Relaxed structures: F-43m AlAs(100) on F-43m InAs(110)

10 cells of AlAs(100) on 6 of InAs(110), with [02-1] along [001]; the film is strained by +1.9% and −3.9% in the plane and +1.0% along its normal. The learned potential PET-MAD placed the film on the substrate, for up to three pairs of terminations. DFT then relaxed up to 6 Å on each side of the interface, with the rest of the substrate held and the rest of the film rigid, and the same atoms of each slab alone.

The interface (70 Al, 136 As and 66 In atoms), relaxed in r2SCAN+rVV10:
272
Lattice="0 12.1754 0 -12.914 0 0 0 0 56" pbc="T T F"
As -10.756 1.722 7.065
As -6.452 1.722 7.065
As -2.147 1.722 7.065
As -10.756 7.81 7.065
As -6.452 7.81 7.065
As -2.147 7.81 7.065
In -12.911 0.433 7.797
In -8.607 0.433 7.797
In -4.302 0.433 7.797
In -12.911 6.521 7.797
In -8.607 6.521 7.797
In -4.302 6.521 7.797
In -10.752 3.034 9.376
In -6.447 3.034 9.376
In -2.143 3.034 9.376
In -10.752 9.122 9.376
In -6.447 9.122 9.376
In -2.143 9.122 9.376
As -12.905 4.554 9.499
As -8.6 4.554 9.499
As -4.296 4.554 9.499
As -12.905 10.642 9.499
As -8.6 10.642 9.499
As -4.296 10.642 9.499
As -10.758 1.553 11.592
As -6.453 1.553 11.592
As -2.148 1.553 11.592
As -10.758 7.641 11.592
As -6.453 7.641 11.592
As -2.148 7.641 11.592
In -12.911 0.021 11.651
In -8.606 0.021 11.651
In -4.301 0.021 11.651
In -12.911 6.109 11.651
In -8.606 6.109 11.651
In -4.301 6.109 11.651
In -10.762 3.044 13.768
In -6.457 3.044 13.768
In -2.152 3.044 13.768
As -8.609 4.566 13.768
As -4.305 4.566 13.768
As 0 4.566 13.768
In -10.762 9.132 13.768
In -6.457 9.132 13.768
In -2.152 9.132 13.768
As -8.609 10.653 13.768
As -4.305 10.653 13.768
As 0 10.653 13.768
In -8.609 0 15.92
In -4.305 0 15.92
In 0 0 15.92
As -10.762 1.522 15.92
As -6.457 1.522 15.92
As -2.152 1.522 15.92
In -8.609 6.088 15.92
In -4.305 6.088 15.92
In 0 6.088 15.92
As -10.762 7.61 15.92
As -6.457 7.61 15.92
As -2.152 7.61 15.92
In -10.762 3.044 18.073
In -6.457 3.044 18.073
In -2.152 3.044 18.073
As -8.609 4.566 18.073
As -4.305 4.566 18.073
As 0 4.566 18.073
In -10.762 9.132 18.073
In -6.457 9.132 18.073
In -2.152 9.132 18.073
As -8.609 10.653 18.073
As -4.305 10.653 18.073
As 0 10.653 18.073
In -8.609 0 20.225
In -4.305 0 20.225
In 0 0 20.225
As -10.762 1.522 20.225
As -6.457 1.522 20.225
As -2.152 1.522 20.225
In -8.609 6.088 20.225
In -4.305 6.088 20.225
In 0 6.088 20.225
As -10.762 7.61 20.225
As -6.457 7.61 20.225
As -2.152 7.61 20.225
In -10.762 3.044 22.377
In -6.457 3.044 22.377
In -2.152 3.044 22.377
As -8.609 4.566 22.377
As -4.305 4.566 22.377
As 0 4.566 22.377
In -10.762 9.132 22.377
In -6.457 9.132 22.377
In -2.152 9.132 22.377
As -8.609 10.653 22.377
As -4.305 10.653 22.377
As 0 10.653 22.377
As -6.545 1.384 24.405
As -10.833 1.531 24.534
As -2.144 1.506 24.483
In -4.19 6.13 24.453
In -8.544 6.166 24.48
As -10.798 7.552 24.499
As -6.358 7.62 24.473
In -8.748 12.129 24.549
In -4.315 0.012 24.556
In -12.907 5.963 24.64
As -2.061 7.687 24.63
In -0.029 12.117 24.599
As -4.257 4.24 26.365
In -1.817 3.127 26.522
As -8.466 4.553 26.526
In -6.377 9.275 26.504
As -8.782 10.342 26.521
In -6.484 2.817 26.556
In -10.719 3.201 26.574
In -11.106 9.007 26.659
In -2.276 9.372 26.728
As -4.37 10.931 26.881
As -12.795 4.794 26.998
As -0.028 10.879 26.973
In -4.78 6.187 27.858
As -6.836 7.663 28.523
In -8.534 11.825 28.594
As -6.41 1.273 28.686
As -1.994 1.602 28.656
As -10.073 1.805 28.744
In -8.701 5.782 28.822
As -3.162 7.91 28.848
In -12.444 0.695 29.049
As -11.728 7.891 29.027
In -4.186 12.172 29.481
In -1.098 6.943 30.004
Al -8.045 2.038 30.32
Al -5.233 8.074 30.285
Al -2.417 2.987 30.578
Al -10.535 6.309 30.623
Al -11.924 9.678 30.837
As -8.415 11.942 31.427
As -11.2 4.128 31.501
As -4.723 10.164 31.461
As -2.057 5.101 31.633
As -12.4 12.098 31.557
As -3.57 1.375 31.847
As -7.079 3.72 31.86
As -6.134 6.208 31.876
As -9.83 8.259 31.868
As -0.839 8.668 31.99
Al -6.608 10.98 32.878
Al -10.383 12.123 32.943
Al -1.429 0.816 33.027
Al -2.819 9.6 33.027
Al -9.317 3.82 33.067
Al -0.049 4.642 33.067
Al -4.016 5.832 33.111
Al -5.345 2.418 33.177
Al -7.979 7.326 33.22
Al -11.755 8.302 33.399
As -9.813 1.806 34.45
As -6.029 0.522 34.527
As -0.761 2.757 34.456
As -3.442 7.759 34.499
As -7.197 9.192 34.514
As -11.094 10.34 34.579
As -2.145 11.332 34.607
As -4.595 4.118 34.69
As -8.594 5.483 34.669
As -12.485 6.426 34.688
Al -7.952 1.115 35.933
Al -11.748 2.297 35.923
Al -5.337 8.417 35.937
Al -9.188 9.64 35.948
Al -4.076 12.075 35.943
Al -2.623 3.473 35.959
Al -6.619 4.762 35.969
Al -10.523 5.974 36.031
Al -1.5 7.196 35.958
Al -0.142 10.84 35.966
As -12.427 0.491 37.428
As -3.387 1.708 37.428
As -7.261 2.926 37.428
As -11.136 4.143 37.428
As -2.096 5.361 37.428
As -5.97 6.578 37.428
As -9.844 7.796 37.428
As -0.804 9.013 37.428
As -4.679 10.231 37.428
As -8.553 11.449 37.428
Al -1.45 1.1 38.822
Al -5.324 2.317 38.822
Al -9.198 3.535 38.822
Al -0.159 4.752 38.822
Al -4.033 5.97 38.822
Al -7.907 7.188 38.822
Al -11.781 8.405 38.822
Al -2.741 9.623 38.822
Al -6.616 10.84 38.822
Al -10.49 12.058 38.822
As -5.97 0.491 40.291
As -9.844 1.708 40.291
As -0.804 2.926 40.291
As -4.679 4.143 40.291
As -8.553 5.361 40.291
As -12.427 6.578 40.291
As -3.387 7.796 40.291
As -7.261 9.013 40.291
As -11.136 10.231 40.291
As -2.096 11.449 40.291
Al -7.907 1.1 41.685
Al -11.781 2.317 41.685
Al -2.741 3.535 41.685
Al -6.616 4.752 41.685
Al -10.49 5.97 41.685
Al -1.45 7.188 41.685
Al -5.324 8.405 41.685
Al -9.198 9.623 41.685
Al -0.159 10.84 41.685
Al -4.033 12.058 41.685
As -12.427 0.491 43.154
As -3.387 1.708 43.154
As -7.261 2.926 43.154
As -11.136 4.143 43.154
As -2.096 5.361 43.154
As -5.97 6.578 43.154
As -9.844 7.796 43.154
As -0.804 9.013 43.154
As -4.679 10.231 43.154
As -8.553 11.449 43.154
Al -1.45 1.1 44.548
Al -5.324 2.317 44.548
Al -9.198 3.535 44.548
Al -0.159 4.752 44.548
Al -4.033 5.97 44.548
Al -7.907 7.188 44.548
Al -11.781 8.405 44.548
Al -2.741 9.623 44.548
Al -6.616 10.84 44.548
Al -10.49 12.058 44.548
As -5.969 0.504 46.013
As -9.845 1.695 46.015
As -0.803 2.939 46.013
As -4.679 4.13 46.015
As -8.552 5.374 46.013
As -12.427 6.565 46.015
As -3.386 7.809 46.013
As -7.262 9 46.015
As -11.134 10.244 46.013
As -2.096 11.435 46.015
Al -7.905 1.101 47.447
Al -11.783 2.319 47.434
Al -2.739 3.537 47.447
Al -6.617 4.754 47.434
Al -10.487 5.972 47.447
Al -1.451 7.189 47.434
Al -5.322 8.407 47.447
Al -9.2 9.625 47.434
Al -0.156 10.842 47.447
Al -4.034 12.06 47.434
Al -5.323 2.326 48.742
Al -0.158 4.761 48.742
Al -7.906 7.197 48.742
Al -2.741 9.632 48.742
Al -10.489 12.067 48.742
As -12.672 0.583 48.957
As -3.144 1.621 48.956
As -7.506 3.018 48.957
As -10.893 4.056 48.956
As -2.34 5.453 48.957
As -5.727 6.491 48.956
As -10.089 7.888 48.957
As -0.562 8.926 48.956
As -4.923 10.323 48.957
As -8.31 11.361 48.956

The strained slab of F-43m AlAs(100) alone (70 Al and 70 As atoms), relaxed in r2SCAN+rVV10:
140
Lattice="0 12.1754 0 -12.914 0 0 0 0 30.72" pbc="T T F"
As -12.33 0.812 6.677
Al -7.907 1.099 6.668
As -3.484 1.386 6.678
As -7.164 3.248 6.677
Al -2.742 3.534 6.668
As -11.233 3.821 6.678
As -1.999 5.682 6.677
Al -10.49 5.97 6.668
As -6.066 6.257 6.678
As -9.746 8.118 6.677
Al -5.324 8.405 6.667
As -0.901 8.691 6.678
As -4.581 10.553 6.676
Al -0.159 10.839 6.669
As -8.649 11.127 6.678
Al -5.324 2.317 8.149
Al -0.159 4.752 8.149
Al -7.907 7.187 8.149
Al -2.741 9.622 8.149
Al -10.49 12.057 8.148
Al -1.45 1.099 8.165
Al -9.198 3.535 8.165
Al -4.033 5.97 8.165
Al -11.781 8.404 8.165
Al -6.615 10.84 8.165
As -5.981 0.499 9.648
As -9.833 1.699 9.647
As -0.815 2.934 9.648
As -4.667 4.134 9.648
As -8.563 5.37 9.648
As -12.416 6.569 9.648
As -3.398 7.805 9.648
As -7.25 9.005 9.647
As -11.146 10.239 9.648
As -2.085 11.439 9.648
Al -7.907 1.099 11.041
Al -11.781 2.316 11.027
Al -2.741 3.534 11.041
Al -6.615 4.751 11.027
Al -10.49 5.969 11.041
Al -1.45 7.186 11.027
Al -5.324 8.404 11.041
Al -9.198 9.621 11.027
Al -0.158 10.839 11.041
Al -4.033 12.056 11.027
As -12.427 0.49 12.502
As -3.387 1.707 12.502
As -7.262 2.925 12.502
As -11.136 4.142 12.502
As -2.096 5.36 12.502
As -5.97 6.577 12.502
As -9.844 7.795 12.502
As -0.805 9.012 12.502
As -4.679 10.23 12.502
As -8.553 11.448 12.502
Al -1.45 1.099 13.896
Al -5.324 2.316 13.896
Al -9.199 3.534 13.896
Al -0.159 4.752 13.896
Al -4.033 5.969 13.896
Al -7.907 7.187 13.896
Al -11.781 8.404 13.896
Al -2.741 9.622 13.896
Al -6.616 10.839 13.896
Al -10.49 12.057 13.896
As -5.97 0.49 15.364
As -9.844 1.707 15.364
As -0.805 2.925 15.364
As -4.679 4.142 15.364
As -8.553 5.36 15.364
As -12.427 6.577 15.364
As -3.387 7.795 15.364
As -7.262 9.012 15.364
As -11.136 10.23 15.364
As -2.096 11.448 15.364
Al -7.907 1.099 16.759
Al -11.781 2.316 16.759
Al -2.741 3.534 16.759
Al -6.616 4.752 16.759
Al -10.49 5.969 16.759
Al -1.45 7.187 16.759
Al -5.324 8.404 16.759
Al -9.199 9.622 16.759
Al -0.159 10.839 16.759
Al -4.033 12.057 16.759
As -12.427 0.49 18.227
As -3.387 1.707 18.227
As -7.262 2.925 18.227
As -11.136 4.142 18.227
As -2.096 5.36 18.227
As -5.97 6.577 18.227
As -9.844 7.795 18.227
As -0.805 9.012 18.227
As -4.679 10.23 18.227
As -8.553 11.448 18.227
Al -1.45 1.099 19.622
Al -5.324 2.316 19.622
Al -9.199 3.534 19.622
Al -0.159 4.752 19.622
Al -4.033 5.969 19.622
Al -7.907 7.187 19.622
Al -11.781 8.404 19.622
Al -2.741 9.622 19.622
Al -6.616 10.839 19.622
Al -10.49 12.057 19.622
As -5.969 0.503 21.087
As -9.845 1.694 21.089
As -0.803 2.938 21.087
As -4.679 4.129 21.089
As -8.552 5.373 21.087
As -12.428 6.564 21.089
As -3.386 7.808 21.087
As -7.262 8.999 21.089
As -11.135 10.243 21.087
As -2.096 11.434 21.089
Al -7.905 1.101 22.521
Al -11.783 2.318 22.508
Al -2.739 3.536 22.521
Al -6.617 4.753 22.508
Al -10.488 5.971 22.521
Al -1.452 7.189 22.508
Al -5.322 8.406 22.521
Al -9.2 9.624 22.508
Al -0.156 10.841 22.521
Al -4.034 12.059 22.508
Al -5.324 2.325 23.816
Al -0.158 4.761 23.816
Al -7.906 7.196 23.816
Al -2.741 9.631 23.816
Al -10.489 12.066 23.816
As -12.672 0.582 24.031
As -3.145 1.62 24.03
As -7.506 3.017 24.031
As -10.893 4.055 24.03
As -2.341 5.452 24.031
As -5.727 6.49 24.03
As -10.089 7.887 24.031
As -0.562 8.925 24.03
As -4.923 10.322 24.031
As -8.31 11.36 24.03

The strained slab of F-43m AlAs(100) alone (70 Al and 70 As atoms), relaxed in r2SCAN+rVV10:
140
Lattice="0 12.1754 0 -12.914 0 0 0 0 33.6" pbc="T T F"
As -5.529 1.914 6.5
As -0.362 4.35 6.498
As -8.112 6.786 6.497
As -2.947 9.218 6.499
As -10.695 11.655 6.499
Al -4.116 1.481 8.272
Al -6.932 2.375 8.271
Al -11.864 3.916 8.27
Al -1.766 4.809 8.27
Al -6.7 6.351 8.269
Al -9.516 7.245 8.268
Al -1.535 8.785 8.271
Al -4.351 9.679 8.271
Al -9.283 11.221 8.27
Al -12.098 12.114 8.271
As -8.109 0.711 9.619
As -2.943 3.148 9.62
As -10.691 5.582 9.618
As -5.527 8.015 9.619
As -0.361 10.45 9.619
As -11.98 1.928 9.672
As -6.814 4.364 9.672
As -1.649 6.797 9.673
As -9.398 9.232 9.671
As -4.232 11.667 9.672
Al -6.189 0.077 11.056
Al -10.027 1.342 11.059
Al -1.023 2.512 11.056
Al -4.861 3.777 11.059
Al -8.772 4.948 11.056
Al -12.609 6.212 11.059
Al -3.606 7.383 11.056
Al -7.445 8.647 11.059
Al -11.354 9.818 11.056
Al -2.279 11.082 11.059
As -1.651 0.71 12.543
As -5.526 1.926 12.511
As -9.399 3.146 12.543
As -0.36 4.362 12.51
As -4.234 5.581 12.543
As -8.108 6.797 12.51
As -11.982 8.016 12.543
As -2.943 9.232 12.51
As -6.817 10.45 12.543
As -10.691 11.667 12.51
Al -12.629 0.101 13.914
Al -3.589 1.319 13.914
Al -7.463 2.536 13.914
Al -11.337 3.754 13.914
Al -2.297 4.971 13.914
Al -6.172 6.189 13.914
Al -10.046 7.406 13.914
Al -1.006 8.624 13.914
Al -4.88 9.841 13.914
Al -8.754 11.059 13.914
As -8.109 0.709 15.382
As -11.983 1.927 15.382
As -2.943 3.144 15.382
As -6.817 4.362 15.382
As -10.692 5.58 15.382
As -1.652 6.797 15.382
As -5.526 8.015 15.382
As -9.4 9.232 15.382
As -0.36 10.45 15.382
As -4.235 11.667 15.382
Al -6.172 0.101 16.777
Al -10.046 1.319 16.777
Al -1.006 2.536 16.777
Al -4.88 3.754 16.777
Al -8.754 4.971 16.777
Al -12.629 6.189 16.777
Al -3.589 7.406 16.777
Al -7.463 8.624 16.777
Al -11.337 9.841 16.777
Al -2.297 11.059 16.777
As -1.652 0.709 18.245
As -5.526 1.927 18.245
As -9.4 3.144 18.245
As -0.36 4.362 18.245
As -4.235 5.58 18.245
As -8.109 6.797 18.245
As -11.983 8.015 18.245
As -2.943 9.232 18.245
As -6.817 10.45 18.245
As -10.692 11.667 18.245
Al -12.629 0.101 19.64
Al -3.589 1.319 19.64
Al -7.463 2.536 19.64
Al -11.337 3.754 19.64
Al -2.297 4.971 19.64
Al -6.172 6.189 19.64
Al -10.046 7.406 19.64
Al -1.006 8.624 19.64
Al -4.88 9.841 19.64
Al -8.754 11.059 19.64
As -8.109 0.709 21.108
As -11.983 1.927 21.108
As -2.943 3.144 21.108
As -6.817 4.362 21.108
As -10.692 5.58 21.108
As -1.652 6.797 21.108
As -5.526 8.015 21.108
As -9.4 9.232 21.108
As -0.36 10.45 21.108
As -4.235 11.667 21.108
Al -6.149 0.103 22.494
Al -10.069 1.318 22.499
Al -0.984 2.538 22.494
Al -4.903 3.753 22.499
Al -8.732 4.973 22.494
Al -12.652 6.188 22.499
Al -3.566 7.408 22.494
Al -7.486 8.623 22.499
Al -11.315 9.844 22.494
Al -2.32 11.058 22.499
As -1.655 0.714 23.956
As -5.528 1.925 23.993
As -9.403 3.149 23.956
As -0.362 4.36 23.993
As -4.237 5.584 23.956
As -8.111 6.795 23.993
As -11.986 8.019 23.956
As -2.945 9.23 23.993
As -6.82 10.454 23.956
As -10.693 11.665 23.993
Al -3.429 1.777 25.287
Al -7.624 2.089 25.281
Al -11.177 4.212 25.287
Al -2.458 4.524 25.281
Al -6.012 6.647 25.287
Al -10.207 6.959 25.281
Al -0.846 9.082 25.287
Al -5.041 9.395 25.281
Al -8.595 11.517 25.287
Al -12.79 11.83 25.281
As -8.158 0.735 27.097
As -2.993 3.17 27.097
As -10.741 5.605 27.097
As -5.575 8.04 27.097
As -0.41 10.475 27.097
